Relaxed surfaces of MgHg2Se3 (Imm2)

Miller indices refer to the conventional cell with roughly a = 4.4 Å, b = 13.1 Å, c = 6.2 Å. A slab's termination, or an adsorbate's site, needn't be the most stable one. Unless it was free, the lattice is the bulk crystal's, which may come from another functional.

A (010) slab (4 Hg, 2 Mg and 6 Se atoms), relaxed in RPBE:
12
Lattice="4.4371 0 0 0 6.2316 0 0 0 25.2977" pbc="T T F"
Se 2.219 4.636 7.024
Hg 0 5.898 7.714
Mg 2.219 3.21 9.218
Se 0 1.787 9.377
Se 2.219 4.739 11.419
Hg 0 0.129 11.627
Hg 2.219 3.245 13.671
Se 0 1.623 13.879
Se 2.219 4.902 15.92
Mg 0 0.094 16.079
Hg 2.219 2.782 17.583
Se 0 1.52 18.274

A (010) slab with N added as an adsorbate (8 Hg, 4 Mg, 1 N and 12 Se atoms, net moment 1 μB), relaxed in RPBE with the first 16 atoms held:
25
Lattice="4.4371 6.2316 0 -4.4371 6.2316 0 0 0 25.2977" pbc="T T F"
Se -2.219 4.636 5.774
Se 2.219 4.636 5.774
Hg 0 5.898 6.464
Hg 0 12.129 6.464
Mg -2.219 3.21 7.968
Mg 2.219 3.21 7.968
Se 0 1.787 8.127
Se 0 8.018 8.127
Se -2.219 4.739 10.169
Se 2.219 4.739 10.169
Hg 0 0.129 10.377
Hg 0 6.361 10.377
Hg -2.219 3.245 12.421
Hg 2.219 3.245 12.421
Se 0 1.623 12.629
Se 0 7.855 12.629
Se -2.188 5.057 14.58
Se 2.22 4.844 14.652
Mg 4.342 6.356 14.816
Mg 0.134 6.402 14.9
Hg 1.414 9.477 16.125
N -0.246 0.817 16.689
Hg 2.034 3.386 17.03
Se 0.074 7.691 17.157
Se 0.16 1.768 18.045

A (010) slab with N added as an adsorbate (8 Hg, 4 Mg, 1 N and 12 Se atoms, net moment 1 μB), relaxed in RPBE with the first 16 atoms held:
25
Lattice="4.4371 6.2316 0 -4.4371 6.2316 0 0 0 25.2977" pbc="T T F"
Se -2.219 4.636 5.774
Se 2.219 4.636 5.774
Hg 0 5.898 6.464
Hg 0 12.129 6.464
Mg -2.219 3.21 7.968
Mg 2.219 3.21 7.968
Se 0 1.787 8.127
Se 0 8.018 8.127
Se -2.219 4.739 10.169
Se 2.219 4.739 10.169
Hg 0 0.129 10.377
Hg 0 6.361 10.377
Hg -2.219 3.245 12.421
Hg 2.219 3.245 12.421
Se 0 1.623 12.629
Se 0 7.855 12.629
Se -2.366 5.189 14.67
Se 1.534 4.225 14.834
N 2.129 5.946 14.937
Mg 4.112 6.46 14.891
Mg 0.132 6.582 14.986
Hg -2.197 3.222 16.338
Hg -2.346 8.345 17.077
Se -0.376 1.495 17.26
Se 0.121 7.869 17.282

A (010) slab with N added as an adsorbate (8 Hg, 4 Mg, 1 N and 12 Se atoms, net moment 1 μB), relaxed in RPBE with the first 16 atoms held:
25
Lattice="4.4371 6.2316 0 -4.4371 6.2316 0 0 0 25.2977" pbc="T T F"
Se -2.219 4.636 5.774
Se 2.219 4.636 5.774
Hg 0 5.898 6.464
Hg 0 12.129 6.464
Mg -2.219 3.21 7.968
Mg 2.219 3.21 7.968
Se 0 1.787 8.127
Se 0 8.018 8.127
Se -2.219 4.739 10.169
Se 2.219 4.739 10.169
Hg 0 0.129 10.377
Hg 0 6.361 10.377
Hg -2.219 3.245 12.421
Hg 2.219 3.245 12.421
Se 0 1.623 12.629
Se 0 7.855 12.629
Se -2.312 5.444 14.115
Se 2.257 4.777 14.758
Mg 4.197 6.47 14.887
Mg 0.16 6.296 15.082
N -1.376 4.97 15.657
Hg -2.141 8.846 16.549
Hg -2.221 3.205 16.584
Se 0.02 1.512 17.099
Se 0.249 7.906 17.185

A (010) slab with N added as an adsorbate (8 Hg, 4 Mg, 1 N and 12 Se atoms, net moment 1 μB), relaxed in RPBE with the first 16 atoms held:
25
Lattice="4.4371 6.2316 0 -4.4371 6.2316 0 0 0 25.2977" pbc="T T F"
Se -2.219 4.636 5.774
Se 2.219 4.636 5.774
Hg 0 5.898 6.464
Hg 0 12.129 6.464
Mg -2.219 3.21 7.968
Mg 2.219 3.21 7.968
Se 0 1.787 8.127
Se 0 8.018 8.127
Se -2.219 4.739 10.169
Se 2.219 4.739 10.169
Hg 0 0.129 10.377
Hg 0 6.361 10.377
Hg -2.219 3.245 12.421
Hg 2.219 3.245 12.421
Se 0 1.623 12.629
Se 0 7.855 12.629
Se 2.2 4.959 14.613
Se -2.234 4.924 14.666
Mg -0.02 0.13 14.833
Mg -0.036 6.39 14.871
Hg 1.802 9.078 16.247
Hg 1.925 3.258 16.554
Se -0.2 7.718 17.048
Se -0.542 1.153 17.269
N 0.807 2.155 17.985

A (010) slab (8 Hg, 4 Mg and 12 Se atoms), relaxed in RPBE with the first 16 atoms held:
24
Lattice="4.4371 6.2316 0 -4.4371 6.2316 0 0 0 25.2977" pbc="T T F"
Se -2.219 4.636 5.774
Se 2.219 4.636 5.774
Hg 0 5.898 6.464
Hg 0 12.129 6.464
Mg -2.219 3.21 7.968
Mg 2.219 3.21 7.968
Se 0 1.787 8.127
Se 0 8.018 8.127
Se -2.219 4.739 10.169
Se 2.219 4.739 10.169
Hg 0 0.129 10.377
Hg 0 6.361 10.377
Hg -2.219 3.245 12.421
Hg 2.219 3.245 12.421
Se 0 1.623 12.629
Se 0 7.855 12.629
Se -2.217 4.9 14.669
Se 2.219 4.901 14.669
Mg 0.001 0.093 14.828
Mg 0 6.325 14.828
Hg -2.216 9.012 16.331
Hg 2.223 9.009 16.327
Se 0.003 1.518 17.022
Se 0.002 7.752 17.021

A (010) slab (4 Hg, 2 Mg and 6 Se atoms), relaxed in r2SCAN+rVV10:
12
Lattice="4.3139 0 0 0 6.0409 0 0 0 25.0153" pbc="T T F"
Se 2.157 4.501 7.012
Hg 0 5.705 7.785
Mg 2.157 3.096 9.141
Se 0 1.732 9.391
Se 2.157 4.611 11.272
Hg 0 0.114 11.587
Hg 2.157 3.134 13.428
Se 0 1.59 13.744
Se 2.157 4.752 15.624
Mg 0 0.075 15.874
Hg 2.157 2.684 17.23
Se 0 1.48 18.003

A (010) slab with O added as an adsorbate (8 Hg, 4 Mg, 1 O and 12 Se atoms), relaxed in r2SCAN+rVV10 with the first 16 atoms held:
25
Lattice="4.3139 6.0409 0 -4.3139 6.0409 0 0 0 25.0153" pbc="T T F"
Se -2.157 4.501 5.762
Se 2.157 4.501 5.762
Hg 0 5.705 6.535
Hg 0 11.746 6.535
Mg -2.157 3.096 7.891
Mg 2.157 3.096 7.891
Se 0 1.732 8.141
Se 0 7.773 8.141
Se -2.157 4.611 10.022
Se 2.157 4.611 10.022
Hg 0 0.114 10.337
Hg 0 6.155 10.337
Hg -2.157 3.134 12.178
Hg 2.157 3.134 12.178
Se 0 1.59 12.494
Se 0 7.631 12.494
Se -2.111 4.964 14.343
Se 2.564 4.027 14.625
O 2.09 5.814 14.559
Mg 4.044 6.192 14.643
Mg 0.204 6.193 14.658
Hg 2.069 9.026 15.928
Hg -2.249 8.009 16.631
Se -0.336 1.386 16.909
Se 0.183 7.461 16.912

A (010) slab with O added as an adsorbate (8 Hg, 4 Mg, 1 O and 12 Se atoms), relaxed in r2SCAN+rVV10 with the first 16 atoms held:
25
Lattice="4.3139 6.0409 0 -4.3139 6.0409 0 0 0 25.0153" pbc="T T F"
Se -2.157 4.501 5.762
Se 2.157 4.501 5.762
Hg 0 5.705 6.535
Hg 0 11.746 6.535
Mg -2.157 3.096 7.891
Mg 2.157 3.096 7.891
Se 0 1.732 8.141
Se 0 7.773 8.141
Se -2.157 4.611 10.022
Se 2.157 4.611 10.022
Hg 0 0.114 10.337
Hg 0 6.155 10.337
Hg -2.157 3.134 12.178
Hg 2.157 3.134 12.178
Se 0 1.59 12.494
Se 0 7.631 12.494
Se -2.183 4.788 14.31
Se 2.215 4.778 14.315
Mg 0.012 0.152 14.641
Mg 0.019 6.042 14.597
Hg -2.106 2.951 16.162
Hg -2.19 8.978 16.168
O 0.021 6.533 16.418
Se 0.004 1.561 16.771
Se 0.012 8.047 17.289

A (010) slab with S added as an adsorbate (8 Hg, 4 Mg, 1 S and 12 Se atoms), relaxed in r2SCAN+rVV10 with the first 16 atoms held:
25
Lattice="4.3139 6.0409 0 -4.3139 6.0409 0 0 0 25.0153" pbc="T T F"
Se -2.157 4.501 5.762
Se 2.157 4.501 5.762
Hg 0 5.705 6.535
Hg 0 11.746 6.535
Mg -2.157 3.096 7.891
Mg 2.157 3.096 7.891
Se 0 1.732 8.141
Se 0 7.773 8.141
Se -2.157 4.611 10.022
Se 2.157 4.611 10.022
Hg 0 0.114 10.337
Hg 0 6.155 10.337
Hg -2.157 3.134 12.178
Hg 2.157 3.134 12.178
Se 0 1.59 12.494
Se 0 7.631 12.494
Se 2.166 4.916 14.238
Se -2.138 4.862 14.265
Mg 0.036 0.137 14.661
Mg -0.017 6.231 14.811
Hg 1.67 3.081 15.907
Hg -1.934 2.954 16.004
Se -0.085 8.21 16.639
Se -0.016 1.482 16.873
S -0.009 6.061 17.236

A (010) slab with S added as an adsorbate (8 Hg, 4 Mg, 1 S and 12 Se atoms), relaxed in r2SCAN+rVV10 with the first 16 atoms held:
25
Lattice="4.3139 6.0409 0 -4.3139 6.0409 0 0 0 25.0153" pbc="T T F"
Se -2.157 4.501 5.762
Se 2.157 4.501 5.762
Hg 0 5.705 6.535
Hg 0 11.746 6.535
Mg -2.157 3.096 7.891
Mg 2.157 3.096 7.891
Se 0 1.732 8.141
Se 0 7.773 8.141
Se -2.157 4.611 10.022
Se 2.157 4.611 10.022
Hg 0 0.114 10.337
Hg 0 6.155 10.337
Hg -2.157 3.134 12.178
Hg 2.157 3.134 12.178
Se 0 1.59 12.494
Se 0 7.631 12.494
Se -2.106 4.955 14.23
Se 2.177 4.788 14.306
Mg 0.1 6.2 14.68
Mg -0.039 0.171 14.777
Hg 1.531 9.277 15.917
Hg -2.071 8.873 16.067
S -0.115 2.031 16.43
Se 0.005 7.566 16.896
Se 4.248 6.029 17.382

A (010) slab with S added as an adsorbate (8 Hg, 4 Mg, 1 S and 12 Se atoms), relaxed in r2SCAN+rVV10 with the first 16 atoms held:
25
Lattice="4.3139 6.0409 0 -4.3139 6.0409 0 0 0 25.0153" pbc="T T F"
Se -2.157 4.501 5.762
Se 2.157 4.501 5.762
Hg 0 5.705 6.535
Hg 0 11.746 6.535
Mg -2.157 3.096 7.891
Mg 2.157 3.096 7.891
Se 0 1.732 8.141
Se 0 7.773 8.141
Se -2.157 4.611 10.022
Se 2.157 4.611 10.022
Hg 0 0.114 10.337
Hg 0 6.155 10.337
Hg -2.157 3.134 12.178
Hg 2.157 3.134 12.178
Se 0 1.59 12.494
Se 0 7.631 12.494
Se -2.067 5.065 14.023
Se 2.222 4.851 14.313
Mg 0.101 6.195 14.67
Mg -0.001 0.229 14.816
Hg -1.999 8.941 15.969
S -2.868 4.688 16.071
Hg 1.983 8.278 16.618
Se 0.093 1.719 16.884
Se -0.322 7.238 16.941

A (010) slab (8 Hg, 4 Mg and 12 Se atoms), relaxed in r2SCAN+rVV10 with the first 16 atoms held:
24
Lattice="4.3139 6.0409 0 -4.3139 6.0409 0 0 0 25.0153" pbc="T T F"
Se -2.157 4.501 5.762
Se 2.157 4.501 5.762
Hg 0 5.705 6.535
Hg 0 11.746 6.535
Mg -2.157 3.096 7.891
Mg 2.157 3.096 7.891
Se 0 1.732 8.141
Se 0 7.773 8.141
Se -2.157 4.611 10.022
Se 2.157 4.611 10.022
Hg 0 0.114 10.337
Hg 0 6.155 10.337
Hg -2.157 3.134 12.178
Hg 2.157 3.134 12.178
Se 0 1.59 12.494
Se 0 7.631 12.494
Se -2.182 4.736 14.381
Se 2.136 4.745 14.376
Mg -0.017 0.074 14.623
Mg -0.026 6.11 14.62
Hg -2.181 8.727 15.993
Hg 2.116 8.704 15.99
Se -0.028 1.476 16.753
Se -0.037 7.498 16.764
